Relaxed structures: K0.5Ag0.5NbO3/Ca0.5Pb0.5SnO3 on SrTiO3(001)

Each layer is strained to the substrate's lattice, and an alloy is one ordered cell. In a superlattice, the layers' middles were held while the interfaces relaxed.

A superlattice of the two layers (Ag6Ca5K7Nb13O72Pb6Sn11), relaxed in r2SCAN:
120
Lattice="5.524 0 0 0 5.524 0 0 0 48.673" pbc="T T T"
Sn 5.511 0.009 0.043
O 1.626 4.362 0.005
O 3.851 1.183 0.347
O 4.252 3.988 0.341
O 0.416 0.055 2.093
Pb 5.523 2.649 2.062
O 2.448 2.861 2.064
Ca 2.773 5.304 2.068
O 3.796 1.046 3.802
O 4.398 3.881 3.841
Sn 5.507 0.004 4.141
Sn 2.755 2.753 4.121
O 1.089 1.657 4.409
O 1.702 4.468 4.443
O 5.062 0.032 6.194
Ca 2.724 0.198 6.176
O 3.098 2.567 6.185
Pb 0.009 2.89 6.19
O 1.705 4.46 7.891
O 1.12 1.638 7.959
Sn 0 0 8.246
Sn 2.762 2.762 8.246
O 4.404 3.886 8.533
O 3.819 1.064 8.602
Pb 5.507 2.631 10.308
O 2.415 2.96 10.308
Ca 2.797 5.321 10.308
O 0.461 5.494 10.308
O 3.819 1.064 12.014
O 4.404 3.886 12.083
Sn 0 0 12.37
Sn 2.762 2.762 12.37
O 1.12 1.638 12.657
O 1.705 4.46 12.725
O 5.063 0.03 14.431
Ca 2.727 0.203 14.431
O 3.109 2.564 14.431
Pb 0.017 2.893 14.431
O 1.098 1.655 16.231
O 1.707 4.472 16.159
Sn 5.503 0.003 16.472
Sn 2.766 2.761 16.478
O 4.421 3.865 16.725
O 3.792 1.045 16.814
O 2.476 2.932 18.528
Ca 2.73 5.334 18.53
O 0.387 5.519 18.521
Pb 0.005 2.648 18.551
O 3.836 1.057 20.26
O 4.445 3.826 20.525
Sn 2.755 2.735 20.598
Sn 0.01 5.518 20.581
O 1.66 4.401 20.707
O 1.071 1.671 20.815
Pb 0.001 2.9 22.598
K 2.745 0.074 22.653
O 2.971 2.768 22.728
O 5.396 5.462 22.728
O 1.33 1.451 24.596
O 1.513 4.234 24.636
Nb 5.516 0.085 24.707
Nb 2.779 2.832 24.716
O 4.042 1.249 24.754
O 4.328 3.978 24.9
K 2.763 0 26.696
O 0.112 0.116 26.71
Ag 0.02 2.742 26.729
O 2.619 2.699 26.708
O 4.326 3.968 28.502
O 4.022 1.236 28.687
Nb 2.678 2.789 28.706
O 1.565 4.309 28.712
Nb 5.442 5.518 28.69
O 1.264 1.514 28.891
K 2.723 0.039 30.695
Ag 5.487 2.767 30.697
O 2.948 2.863 30.688
O 5.423 5.352 30.689
O 1.241 1.521 32.467
Nb 0 0 32.676
O 4.002 1.24 32.676
Nb 2.762 2.762 32.676
O 1.522 4.284 32.676
O 4.283 4.003 32.885
O 0.103 0.171 34.676
Ag 0.02 2.742 34.676
O 2.591 2.659 34.676
K 2.79 5.496 34.676
O 4.283 4.003 36.466
Nb 0 0 36.675
O 4.002 1.24 36.675
Nb 2.762 2.762 36.675
O 1.522 4.284 36.675
O 1.241 1.521 36.884
K 2.734 0.028 38.675
Ag 5.504 2.782 38.675
O 2.933 2.865 38.675
O 5.421 5.353 38.675
O 1.218 1.562 40.454
Nb 2.74 2.69 40.628
O 4.001 1.269 40.687
O 1.552 4.317 40.675
Nb 0.006 5.437 40.723
O 4.27 4.021 40.891
O 0.126 0.174 42.661
O 2.573 2.662 42.686
Ag 5.497 2.682 42.668
K 2.788 5.483 42.683
O 4.332 3.975 44.428
Nb 2.686 2.755 44.616
O 4.042 1.247 44.65
O 1.578 4.299 44.723
Nb 5.452 5.49 44.735
O 1.287 1.506 44.895
K 2.722 0.062 46.699
O 3.04 2.826 46.708
Ag 5.483 2.778 46.67
O 5.368 5.355 46.652
O 1.133 1.669 48.439
Nb 2.736 2.779 48.62
